Relaxed structures: amorphous As31Se38Te31

A learned potential made each cell by melting and quenching, and DFT then relaxed it at 0 K.

A cell of the glass, with its volume free (As30Se37Te30), relaxed in r2SCAN+rVV10:
97
Lattice="14.4199 0 0 0 14.4199 0 0 0 14.4199" pbc="T T T"
Se 10.706 11.812 0.105
Se 10.52 4.403 0.202
Te 2.83 11.071 0.243
Se 10.245 8.049 0.354
Te 5.385 8.052 0.37
Se 13.704 13.871 0.424
Se 5.14 4.351 0.541
As 2.72 4.452 0.896
Te 3.081 13.763 1.063
Se 14.051 4.966 1.291
As 12.728 11.873 1.383
Te 8.348 9.377 1.474
As 4.928 10.425 1.696
Se 10.982 1.059 1.917
Se 8.199 5.612 2.27
Se 3.165 2.303 2.526
Se 13.427 8.432 2.603
As 5.364 3.225 2.665
As 12.532 6.144 2.683
Te 5.071 13.226 2.824
Se 2.639 5.882 2.898
Te 8.419 12.917 3.043
As 9.366 2.323 3.186
As 11.39 9.513 3.318
Se 3.324 9.65 3.349
Te 11.579 13.441 3.445
As 8.095 7.684 3.486
Te 0.154 0.301 3.715
As 4.874 5.444 3.71
Te 1.716 12.41 4.216
Se 8.104 0.609 4.416
Te 1.068 3.809 4.393
Se 10.279 7.779 4.571
Te 6.995 11.022 4.66
Se 10.977 2.988 4.841
Te 13.5 5.591 5.133
Te 4.995 8.755 5.205
Se 12.355 10.748 5.247
Se 7.947 4.863 5.379
Te 1.4 7.85 5.871
Te 4.027 4.535 6.01
Te 0.116 1.61 6.071
Te 4.507 1.216 6.24
As 9.594 3.66 6.74
As 10.404 10.853 6.731
Te 0.868 11.86 6.734
Se 11.104 14.299 6.819
Te 6.274 5.906 7.094
Se 4.531 13.165 7.094
As 3.287 9.139 7.225
Se 10.713 5.72 7.465
Se 14.199 8.487 7.717
Te 8.521 0.382 7.951
As 2.388 13.685 7.973
As 8.671 8.047 8.133
As 5.891 2.493 8.189
Se 3.691 7.023 8.388
Se 10.801 9.166 8.377
As 10.943 12.558 8.43
Se 11.72 2.402 8.523
Se 14.219 4.805 8.62
Te 6.984 10.098 8.56
Se 3.931 3.578 9.301
As 11.908 4.719 9.332
Se 13.141 12.139 9.39
As 0.441 7.01 9.513
Se 6.365 0.702 9.628
As 9.886 1.542 9.922
Se 0.735 1.6 9.993
As 3.109 1.448 10.15
Te 8.68 3.881 10.126
As 4.149 11.277 10.16
Se 2.172 12.61 10.184
As 4.597 7.785 10.505
Te 8.61 7.344 10.677
Te 12.789 7.832 10.824
Se 2.897 9.398 11.047
As 7.063 9.444 11.162
As 0.325 3.378 11.625
As 12.263 12.829 11.557
As 7.343 12.924 11.647
Te 3.69 5.63 11.767
Se 8.683 10.943 12.175
Se 12.51 2.727 12.3
Se 5.161 12.034 12.251
Te 7.084 3.449 12.392
Se 3.57 1.911 12.536
As 11.547 4.963 12.506
As 11.711 10.618 12.61
As 0.054 12.721 12.822
Te 13.548 6.469 13.363
Te 1.255 1.875 13.57
Se 13.976 10.469 13.61
Te 8.672 1.687 13.785
Se 7.23 13.985 13.813
Te 2.852 7.105 14.006
As 8.819 6.115 14.397

A cell of the glass, with its volume free (As32Se39Te32), relaxed in r2SCAN+rVV10:
103
Lattice="14.6588 0 0 0 14.6588 0 0 0 14.6588" pbc="T T T"
As 6.839 5.834 0.1
As 10.029 0.37 0.324
Se 1.543 13.699 0.385
Se 4.892 0.544 0.729
As 5.841 3.619 0.674
Se 11.318 2.312 0.996
Te 0.883 8.231 0.992
Se 0.551 5.705 1.122
Se 7.849 2.385 1.384
Te 9.988 8.369 1.449
As 9.609 3.991 1.619
Se 12.057 7.037 1.951
As 4.76 10.61 2.001
Se 13.471 11.617 1.981
Se 9.919 13.592 2.313
Te 3.25 5.185 2.382
As 0.84 12.843 2.521
Se 2.591 2.735 2.57
Te 7.24 6.568 2.606
Te 7.227 10.636 2.929
Se 3.76 8.726 3.099
As 14.376 0.268 3.225
As 10.828 0.519 3.834
Se 5.966 14.321 3.751
Te 5.611 4.703 3.89
Te 13.967 3.623 3.969
Se 9.934 3.997 4.095
Se 12.74 11.672 4.218
As 10.052 6.361 4.619
Se 1.508 0.483 4.819
As 7.47 1.305 4.76
As 1.73 2.894 4.786
Se 13.825 8.095 4.82
As 6.601 12.328 4.92
As 12.79 14.02 4.916
Se 4.264 11.753 5.156
As 4.628 9.367 5.323
Te 9.893 10.392 5.447
As 2.472 6.797 5.542
Se 9.315 0.023 5.655
Se 7.883 6.837 5.818
Se 12.656 2.621 5.964
As 0.056 6.184 5.981
Se 4.352 1.109 6.536
Se 11.467 5.917 6.525
Se 2.604 8.961 6.577
As 12.219 8.239 6.822
Te 0.632 12.222 6.76
As 6.692 1.266 7.127
Se 3.627 5.379 7.118
Te 8.037 9.098 7.119
Te 10.983 12.244 7.224
Te 6.979 3.904 7.297
As 14.399 1.671 7.421
Te 9.528 3.518 8.305
Te 14.393 7.668 8.269
Se 12.427 0.696 8.504
As 3.602 2.233 8.549
Se 14.469 3.888 8.457
Te 6.012 12.681 8.504
Te 13.122 11.087 8.564
Te 2.408 12.94 8.671
Se 10.567 7.841 9.138
As 2.691 6.088 9.238
Se 4.986 9.264 9.331
Se 8.137 11.44 9.335
Se 1.944 0.704 9.498
As 6.191 7.204 9.554
Te 9.154 1.186 9.716
Se 5.521 1.809 9.967
As 1.558 3.982 10.11
Se 1.366 9.953 10.334
Te 10.925 9.999 10.379
Te 12.761 6.568 10.466
Se 4.581 5.695 10.648
As 5.169 14.151 10.59
As 13.262 0.819 10.771
As 6.599 10.31 10.935
Se 7.454 8.101 11.451
As 1.061 12.047 11.47
Te 11.593 13.576 11.514
Se 12.223 2.82 11.657
Te 0.313 5.332 12.016
As 10.005 2.021 12.116
As 2.08 8.558 12.166
Te 7.297 14.215 12.175
Se 3.329 12.146 12.341
Se 8.887 4.14 12.407
Te 10.592 6.093 12.622
Se 5.677 3.165 12.964
Te 8.802 11.286 13.129
As 4.17 1.271 13.193
As 14.497 8.642 13.207
Se 14.638 11.059 13.548
Te 10.886 9.559 13.688
As 2.75 10.358 13.835
Se 2.336 2.668 13.879
Te 0.264 1.032 14.064
Te 5.4 9.512 14.219
Te 12.172 13.655 14.191
Te 12.697 5.535 14.452
Te 4.42 6.931 14.525
Te 6.521 13.26 14.656

A cell of the glass, with its volume free (As30Se37Te30), relaxed in r2SCAN+rVV10:
97
Lattice="14.4162 0 0 0 14.4162 0 0 0 14.4162" pbc="T T T"
As 10.735 12.34 0.213
Te 10.58 4.536 0.447
As 4.555 10.84 0.466
Te 4.298 7.398 0.667
As 3.5 13.08 0.939
Te 9.791 1.912 0.988
As 2.152 2.623 1.071
Se 0.472 4.225 1.407
Te 0.793 8.21 1.354
Se 8.917 13.018 1.608
Te 12.586 8.914 1.725
Te 5.618 1.6 1.777
Se 7.943 8.065 1.818
Te 12.23 1.092 1.947
Se 1.964 11.627 2.105
Te 12.569 11.678 2.222
Se 1.341 0.737 2.368
Se 3.953 3.446 2.532
Se 5.63 10.972 2.643
As 8.221 5.865 2.844
Te 10.848 5.598 2.959
Se 4.455 7.248 3.199
As 6.5 8.51 3.7
As 3.496 10.895 3.879
Te 14.137 3.928 4.017
Te 6.949 0.905 4.31
As 8.57 2.969 4.382
As 9.278 10.471 4.381
As 1.142 1.744 4.536
Te 10.901 12.588 4.495
Te 10.872 1.901 5.038
Se 3.905 12.969 4.995
Se 14.024 14.311 5.04
Se 7.713 6.609 5.093
Se 10.585 8.595 5.13
Se 13.897 7.454 5.456
Se 2.673 5.25 5.771
As 12.657 9.481 5.99
As 4.859 4.463 6.16
As 2.478 8.41 6.321
Te 4.582 1.655 6.451
Te 4.989 9.426 6.476
Te 8.954 13.779 6.507
Se 1.545 10.661 6.575
Te 7.959 11.165 6.597
Se 13.999 3.462 6.838
Te 8.121 4.085 6.766
As 3.679 11.729 7.137
Se 11.128 5.688 7.216
As 11.687 3.332 7.297
As 13.805 0.208 7.424
As 13.327 6.591 7.687
Se 12.51 12.541 7.85
As 2.315 5.311 8.326
Se 12.422 8.763 8.313
Te 1.656 13.685 8.505
Te 2.691 1.854 8.65
Se 4.706 4.869 8.56
Se 2.12 7.719 8.624
Te 10.426 0.1 8.782
As 5.755 1.461 8.931
Te 7.556 6.912 8.92
Te 8.443 2.207 8.962
Se 6.081 13.526 8.99
As 9 9.046 9.49
As 5.29 8.779 9.723
As 13.295 11.992 10.139
Te 3.273 10.667 10.203
Se 7.08 10.259 10.408
Se 13.521 14.315 10.847
Se 11.031 11.551 10.859
Te 4.345 13.066 10.993
Se 7.737 5.173 11.05
Se 10.104 7.924 11.348
Te 2.658 4.853 11.41
Se 11.418 2.625 11.553
Te 1.154 2.523 11.687
Se 13.139 5.611 11.716
Se 4.69 7.408 11.691
Se 0.691 8.386 11.76
As 6.715 1.551 11.904
As 11.512 9.647 12.29
As 11.657 0.352 12.383
Se 8.156 14.047 12.4
As 6.832 6.809 12.626
As 13.292 3.458 12.837
As 0.739 6.246 12.799
Se 7.818 3.309 13.036
Te 4.525 1.333 13.307
Se 2.209 13.286 13.285
Te 0.239 11.615 13.442
As 1.758 9.495 13.614
Se 6.581 11.147 13.676
Se 13.393 0.605 14.046
Se 9.843 10.245 13.96
Te 5.745 5.067 14.3
As 7.086 13.359 14.413

A cell of the glass, with its volume free (As32Se39Te32), relaxed in r2SCAN+rVV10:
103
Lattice="14.7612 0 0 0 14.7612 0 0 0 14.7612" pbc="T T T"
As 0.138 0.995 0.143
Se 7.776 3.279 0.189
As 6.041 4.945 0.231
Te 11.283 10.57 0.249
As 1.956 7.06 0.421
Se 4.196 8.051 0.359
Te 11.897 13.252 0.733
Te 9.542 7.853 0.905
As 2.319 3.675 1.037
As 9.954 4.177 0.977
Se 14.722 3.114 1.255
Se 6.513 9.738 1.837
Se 10.979 2.214 1.925
As 1.781 10.545 1.884
As 11.557 6.515 2.04
Se 6.707 5.927 2.32
Te 13.318 8.525 2.31
As 2.685 14.231 2.304
Se 3.631 12.002 2.427
Se 2.183 5.657 2.502
As 5.161 7.813 2.557
Se 8.11 0.477 2.8
Se 4.782 0.458 3.027
As 6.497 13.488 3.034
As 8.481 9.087 3.054
Te 9.718 11.393 3.071
Te 14.6 11.93 3.072
Se 13.835 5.028 4.102
Se 10.347 6.33 4.116
As 10.889 2.886 4.278
As 14.661 7.287 4.276
Te 1.145 0.045 4.399
Te 2.311 2.556 4.627
Se 8.613 3.521 4.565
Te 11.394 9.826 4.767
Te 2.492 9.065 4.971
As 8.044 1.161 5.129
Te 4.661 5.624 5.133
As 10.445 0.575 5.236
Te 7.395 12.826 5.491
As 12.075 5.605 5.664
Te 0.042 10.977 5.804
As 4.642 2.03 5.856
Se 7.001 6.276 6.138
Te 3.998 11.133 6.12
Se 13.078 13.005 6.057
Se 13.172 7.753 6.182
Te 6.464 8.78 6.578
Se 3.93 14.747 6.831
As 3.472 7.294 6.855
Te 10.176 10.607 7.149
Se 1.438 6.265 7.396
Se 10.918 1.131 7.536
As 10.376 3.558 7.64
As 5.821 13.361 7.611
Te 0.135 2.205 7.695
Se 4.54 3.458 7.832
Se 9.704 6.551 7.98
As 12.02 12.328 8.078
Te 1.128 12.878 8.417
Se 8.137 3.341 8.572
Se 6.969 0.428 8.654
As 7.689 5.677 8.826
Te 3.308 10.944 8.761
Te 13.819 10.537 8.937
Se 7.619 11.375 8.945
Te 11.668 8.574 9.186
As 1.559 3.629 9.403
Te 5.937 8.894 9.35
As 3.615 2.067 9.545
Se 11.796 3.991 9.553
Se 4.511 6.707 9.588
As 13.218 2.032 9.749
Te 1.938 7.211 10.04
As 8.668 14.233 10.144
Te 13.641 7.006 10.519
As 7.041 12.51 10.949
Te 1.185 13.956 10.999
Se 14.75 3.226 11.204
Te 4.906 3.386 11.437
As 3.735 13.622 11.516
Se 11.587 13.032 11.579
Te 8.072 5.108 11.738
Se 8.418 1.238 11.806
As 6.024 1.045 11.89
Se 8.402 11.054 12.304
Se 3.994 11.326 12.317
As 1.735 10.515 12.434
Te 12.384 10.45 12.391
Se 2.578 8.271 12.545
Te 10.556 6.177 12.625
As 13.263 13.505 13.098
Se 6.576 6.561 13.19
Te 13.433 7.691 13.175
Se 13.04 1.187 13.368
Se 2.017 1.576 13.455
Se 11.282 4.007 13.722
Se 2.267 5.109 13.818
As 3.347 14.36 13.915
Te 5.592 0.867 14.478
Te 7.986 12.272 14.488
Se 9.617 14.162 14.45
Se 0.8 11.284 14.554

A cell of the glass, with its volume free (As30Se37Te30), relaxed in r2SCAN+rVV10:
97
Lattice="14.4039 0 0 0 14.4039 0 0 0 14.4039" pbc="T T T"
Te 7.913 1.298 0.008
As 3.761 1.128 0.429
Te 0.214 6.965 0.432
Se 10.398 12.824 0.419
Te 1.147 0.594 0.533
As 12.022 10.591 0.704
As 9.564 3.226 0.802
Se 0.849 4.509 0.85
Se 7.645 6.171 1.038
As 3.592 6.947 1.022
Se 4.523 10.899 0.999
Te 11.985 2.052 1.175
Se 13.763 11.979 1.545
Se 8.505 9.961 1.551
As 6.113 12.512 1.811
As 9.367 7.626 1.886
As 2.975 4.72 1.998
Se 11.376 5.34 2.034
Te 5.713 7.219 2.517
Se 10.433 13.411 2.651
As 13.519 6.531 2.768
Te 4.359 14.242 2.766
Se 2.899 8.199 2.946
Se 12.763 8.783 3.214
Te 7.251 3.433 3.265
As 12.645 12.676 3.55
Se 13.918 0.336 3.72
As 7.839 9.762 3.838
Se 6.635 11.834 4.117
Te 2.503 11.858 4.148
Te 2.232 5.835 4.253
Se 1.794 3.038 4.709
Te 7.671 1.244 4.909
Te 12.748 4.291 5.047
As 11.287 8.138 5.044
Te 8.216 5.328 5.117
Te 10.069 10.482 5.209
Se 1.292 9.799 5.299
Te 1.022 13.717 5.534
Te 10.405 2.762 5.583
As 5.555 5.48 5.565
Se 5.34 7.839 5.977
Te 11.507 0.248 6.226
Te 3.933 1.144 6.493
Se 12.841 8.321 6.901
As 13.127 10.747 6.926
As 2.09 3.339 7.02
Se 14.024 4.958 7.217
Te 6.547 1.901 7.432
As 2.333 10.044 7.423
Se 6.378 10.501 7.411
As 6.121 12.897 7.429
Te 8.791 7.513 7.532
Se 5.302 5.137 8.024
Se 3.756 13.422 7.982
Te 2.25 7.433 8.051
Se 0.778 1.688 8.271
As 13.143 2.988 8.308
As 4.91 7.475 8.353
Se 11.211 11.299 8.394
As 10.301 14.377 8.546
Se 0.406 10.947 8.662
Te 9.554 2.475 8.971
Te 10.923 6.434 9.136
As 8.366 5.937 9.591
Se 7.072 13.009 9.636
Se 12.341 0.04 9.897
As 6.56 10.653 9.852
Se 5.217 1.84 10.19
Te 0.152 8.044 10.211
As 8.789 9.517 10.155
As 3.373 3.457 10.312
As 12.228 12.066 10.465
Te 12.825 4.079 10.756
As 6.939 3.297 11.121
Te 3.542 11.217 11.055
Se 7.715 7.622 11.197
Se 1.216 13.735 11.25
Te 0.746 5.496 11.274
Se 8.712 1.631 11.356
Te 12.076 8.601 11.507
Te 4.507 5.445 11.558
Se 10.089 12.555 11.557
Se 4.034 9.132 12.404
As 9.164 10.462 12.399
As 0.556 1.324 12.478
Se 2.453 2.855 12.484
Se 6.986 11.554 12.777
As 2.417 12.608 13.013
Se 9.998 4.275 13.08
Se 4.416 13.976 13.133
Se 13.393 10.231 13.216
Te 11.828 0.309 13.555
Te 6.081 3.369 13.578
As 5.938 9.651 13.885
As 11.65 5.795 14.055
Se 10.46 7.896 14.155

A cell of the glass, with its volume free (As32Se39Te32), relaxed in r2SCAN+rVV10:
103
Lattice="14.7609 0 0 0 14.7609 0 0 0 14.7609" pbc="T T T"
As 6.222 0.395 0.019
As 11.041 7.703 0.098
As 8.849 12.535 0.294
Te 14.479 2.096 0.361
Se 10.722 4.09 0.389
Te 2.975 4.363 0.489
As 0.319 14.243 0.616
Se 5.446 2.532 0.822
As 12.253 5.775 1.246
Te 0.568 11.094 1.241
Se 10.915 13.419 1.173
Se 6.224 7.385 1.55
As 8.469 6.572 1.775
As 5.891 10.733 1.855
Se 8.366 10.781 1.923
As 10.664 2.426 2.138
As 7.212 14.166 2.085
Te 11.207 9.253 2.275
As 2.812 10.327 2.443
Se 5.168 12.989 2.426
Te 13.232 2.274 2.842
Se 3.755 5.252 2.878
Se 2.979 0.976 3.095
As 4.981 2.331 3.215
Te 7.806 4.424 3.154
Te 14.23 8.553 3.19
Se 2.105 8.264 3.357
As 10.972 12.496 3.411
Se 6.969 1.046 3.783
Te 9.421 7.817 3.848
Se 10.101 3.827 4.046
Te 13.447 13.207 3.955
As 1.845 4.726 4.234
Se 2.316 11.913 4.208
Te 5.459 9.566 4.252
Se 9.85 14.059 4.856
Te 1.975 2.171 5.121
Te 13.572 6.871 5.332
As 7.973 12.574 5.311
Te 13.283 10.906 5.489
As 5.071 6.035 5.813
As 3.986 11.189 5.797
Se 9.087 10.603 6.211
Te 6.331 3.751 6.288
Se 2.745 5.687 6.257
Te 4.938 14.677 6.318
Te 12.418 3.227 6.679
Se 2.547 9.43 6.695
Se 9.735 6.084 7.139
Se 12.597 14.564 7.261
As 7.048 8.25 7.412
Te 1.411 13.483 7.353
Te 14.756 4.44 7.486
Te 12.576 8.312 7.484
Te 7.337 13.968 7.466
Se 9.372 2.19 7.894
Te 12.258 12.096 7.912
Se 5.226 6.813 8.109
As 3.827 13.357 8.298
As 10.661 4.192 8.408
Se 5.169 3.097 8.467
As 8.67 11.071 8.543
As 14.569 9.555 8.787
Se 6.436 10.125 8.776
As 8.641 7.194 9.029
As 3.27 9.12 8.951
Se 0.871 3.142 9.522
Se 1.311 7.776 9.452
Se 9.911 9.202 9.509
Te 12.924 0.683 9.679
As 0.689 12.454 9.683
As 3.392 0.546 9.808
As 6.952 4.031 9.798
As 8.236 1.942 10.002
Se 13.09 5.69 9.968
Se 2.697 11.181 10.325
Se 13.201 9.99 10.758
Te 11.164 13.795 11.038
Se 1.39 14.454 10.991
As 14.362 4.11 11.402
Se 9.722 3.196 11.502
Se 4.989 14.711 11.485
Te 11.307 6.535 11.653
Te 7.738 12.324 11.779
As 1.765 5.219 11.929
Se 5.943 3.683 11.955
As 13.451 8.011 12.118
Te 7.344 8.281 12.531
Se 2.244 3.05 12.739
Te 3.272 12.961 12.785
Te 12.29 0.656 13.049
Te 5.832 10.64 13.034
Se 9.765 11.425 13.066
As 8.031 3.477 13.224
Te 1.413 10.665 13.415
Se 13.902 13.403 13.417
Se 8.287 1.126 13.746
Te 3.761 8.279 13.76
As 5.865 6.691 13.966
Se 12.802 9.179 14.134
Se 13.72 5.256 14.218
Te 1.346 6.548 14.376
Se 2.62 14.661 14.627
